Relaxed surfaces of CaTe2 (Pa-3)

Miller indices refer to the conventional cell with roughly a = 7.6 Å. A slab's termination, or an adsorbate's site, needn't be the most stable one. Unless it was free, the lattice is the bulk crystal's, which may come from another functional.

A (100) slab (8 Ca and 16 Te atoms), relaxed in r2SCAN:
24
Lattice="7.5736 0 0 0 7.5736 0 0 0 27.981" pbc="T T F"
Te 2.967 2.872 7.445
Te 0.82 6.659 7.445
Ca 0.117 3.762 8.482
Ca 3.67 7.549 8.482
Te 6.763 0.736 8.972
Te 4.598 4.523 8.972
Te 2.966 0.869 11.374
Te 0.821 4.655 11.374
Ca 7.505 0.078 12.028
Ca 3.856 3.865 12.028
Te 6.793 3.044 12.963
Te 4.567 6.83 12.963
Te 3.007 3.044 15.018
Te 0.78 6.83 15.018
Ca 3.718 0.078 15.953
Ca 0.069 3.865 15.953
Te 6.753 0.869 16.607
Te 4.607 4.655 16.607
Te 2.976 0.736 19.009
Te 0.811 4.523 19.009
Ca 3.904 3.762 19.499
Ca 7.457 7.549 19.499
Te 6.754 2.872 20.536
Te 4.607 6.659 20.536

A (201) slab (16 Ca and 32 Te atoms), relaxed in r2SCAN with the first 29 atoms held:
48
Lattice="7.5736 0 0 0 16.9352 0 0 0 31.6932" pbc="T T F"
Te 2.987 14.884 11.875
Te 6.773 12.213 12.329
Te 0.8 7.848 12.591
Ca 3.787 6.774 12.948
Ca 0 15.242 12.948
Te 6.773 5.7 13.306
Te 0.8 1.336 13.568
Te 4.587 15.6 14.022
Te 2.987 11.235 14.284
Ca 3.787 1.694 14.642
Ca 0 10.161 14.642
Te 4.587 9.087 15
Te 2.987 4.723 15.262
Te 6.773 2.051 15.716
Te 0.8 14.622 15.978
Ca 0 5.081 16.335
Ca 3.787 13.548 16.335
Te 6.773 12.474 16.693
Te 0.8 8.11 16.955
Te 4.587 5.438 17.409
Te 2.987 1.074 17.671
Ca 0 0 18.029
Ca 3.787 8.468 18.029
Te 4.587 15.861 18.387
Te 2.987 11.497 18.649
Te 6.773 8.825 19.103
Te 0.8 4.461 19.365
Ca 3.787 3.387 19.723
Ca 0 11.855 19.723
Te 2.824 14.589 7.818
Te 4.581 12.472 8.235
Ca 7.538 13.559 8.655
Te 0.712 1.266 9.101
Ca 3.57 0.066 9.698
Te 6.636 16.172 10.025
Te 0.836 11.163 10.334
Te 2.946 4.614 10.85
Ca 3.776 11.995 11.225
Ca 0.067 3.378 11.355
Te 4.539 2.447 11.555
Te 6.736 2.328 20.013
Te 1.052 14.925 20.407
Te 4.633 11.989 20.84
Ca 4.178 14.986 21.348
Ca 0.199 0.546 22.327
Te 2.815 2.258 22.478
Te 7.152 14.367 22.705
Te 4.728 0.366 23.209

A (210) slab (16 Ca and 32 Te atoms), relaxed in r2SCAN with the first 28 atoms held:
48
Lattice="7.5736 0 0 0 16.9352 0 0 0 31.6932" pbc="T T F"
Te 2.987 2.051 11.875
Te 0.8 10.519 11.875
Ca 0 1.694 12.948
Ca 3.787 10.161 12.948
Te 4.587 1.336 14.022
Te 6.773 9.803 14.022
Te 4.587 5.7 14.284
Te 6.773 14.168 14.284
Ca 0 6.774 14.642
Ca 3.787 15.242 14.642
Te 2.987 7.848 15
Te 0.8 16.315 15
Te 0.8 3.745 15.262
Te 2.987 12.213 15.262
Ca 3.787 3.387 16.335
Ca 0 11.855 16.335
Te 6.773 3.029 17.409
Te 4.587 11.497 17.409
Te 6.773 7.394 17.671
Te 4.587 15.861 17.671
Ca 0 0 18.029
Ca 3.787 8.468 18.029
Te 2.987 1.074 18.387
Te 0.8 9.541 18.387
Te 2.987 5.438 18.649
Te 0.8 13.906 18.649
Ca 0 5.081 19.723
Ca 3.787 13.548 19.723
Te 4.319 1.934 7.377
Te 0.6 16.267 8.332
Te 2.482 3.596 8.634
Ca 7.205 2.242 8.651
Ca 3.477 16.896 9.62
Te 6.613 16.554 10.629
Te 4.603 12.391 10.808
Te 6.571 4.089 11.089
Ca 3.523 4.982 11.34
Ca 7.513 13.528 11.347
Te 0.643 6.297 11.505
Te 2.971 14.473 11.65
Te 6.71 13.139 20.78
Te 4.595 4.873 20.853
Te 6.762 0.931 21.025
Ca 3.737 1.838 21.278
Te 0.858 2.96 21.92
Te 3.025 15.688 22.014
Ca 7.429 15.332 22.658
Te 4.685 14.259 23.724

A (511) slab (32 Ca and 64 Te atoms), relaxed in r2SCAN with the first 58 atoms held:
96
Lattice="10.7107 0 0 5.3554 27.8273 0 0 0 29.9861" pbc="T T F"
Ca 2.678 0.515 11.924
Ca 8.033 0.515 11.924
Te 9.165 11.635 11.883
Ca 5.355 14.429 11.924
Ca 10.711 14.429 11.924
Te 9.579 25.548 11.883
Te 1.132 3.31 11.965
Te 12.257 17.223 11.965
Te 2.678 10.545 12.191
Te 5.355 2.221 12.273
Te 10.711 21.484 13.032
Te 2.678 13.159 13.115
Te 3.809 6.481 13.34
Te 4.224 20.395 13.34
Ca 5.355 9.276 13.381
Ca 10.711 9.276 13.381
Te 6.901 12.07 13.423
Ca 8.033 23.189 13.381
Ca 13.388 23.189 13.381
Te 11.843 25.984 13.423
Te 8.033 5.392 13.648
Te 5.355 24.895 13.731
Te 5.355 16.331 14.49
Te 8.033 8.006 14.572
Te 9.165 1.328 14.798
Ca 5.355 4.123 14.839
Ca 10.711 4.123 14.839
Te 9.579 15.242 14.798
Ca 8.033 18.036 14.839
Ca 13.388 18.036 14.839
Te 1.546 6.917 14.88
Te 6.487 20.831 14.88
Te 2.678 0.239 15.106
Te 10.711 19.742 15.188
Te 10.711 11.178 15.947
Te 2.678 2.853 16.03
Te 6.901 1.764 16.338
Te 4.224 10.089 16.255
Ca 2.678 12.883 16.297
Ca 8.033 12.883 16.297
Te 11.843 15.677 16.338
Te 9.165 24.002 16.255
Ca 5.355 26.797 16.297
Ca 10.711 26.797 16.297
Te 5.355 14.588 16.646
Te 13.388 22.913 16.563
Te 5.355 6.024 17.405
Te 13.388 25.527 17.487
Te 9.579 4.935 17.713
Te 3.809 18.849 17.713
Ca 2.678 7.73 17.754
Ca 8.033 7.73 17.754
Te 6.487 10.524 17.795
Ca 5.355 21.643 17.754
Ca 10.711 21.643 17.754
Te 6.901 24.438 17.795
Te 8.033 17.76 18.021
Te 10.711 9.435 18.103
Te 14.304 26.263 7.19
Te 8.033 25.696 7.923
Ca 10.021 0.892 8.594
Te 2.358 0.486 8.721
Te 9.262 21.883 8.893
Te 12.452 27.465 8.901
Te 13.448 20.668 9.226
Ca 5.392 24.575 9.195
Ca 10.771 24.731 9.152
Te 13.39 23.261 10.203
Te 3.764 16.675 10.37
Ca 10.749 19.654 10.543
Te 7.007 22.172 10.488
Ca 5.303 19.446 10.598
Te 9.424 3.126 10.668
Te 8.057 15.551 10.654
Te 8.051 18.175 11.571
Te 5.435 26.641 11.561
Te 8.024 20.417 18.759
Te 10.751 0.847 18.962
Ca 8.001 2.491 19.116
Ca 2.748 2.599 19.095
Te 12.123 19.09 19.09
Te 1.152 5.354 19.265
Ca 5.443 16.925 19.348
Te 9.638 27.593 19.282
Te 5.41 4.293 19.592
Te 10.73 23.373 20.515
Te 15.028 22.682 20.619
Ca 8.011 25.148 20.595
Ca 13.385 25.37 20.577
Te 6.513 0.269 20.865
Te 5.42 26.899 21.102
Ca 13.614 20.076 21.55
Ca 7.63 20.3 21.799
Te 5.339 18.279 22.049
Te 10.697 21.316 22.398
Te 6.404 23.079 22.403
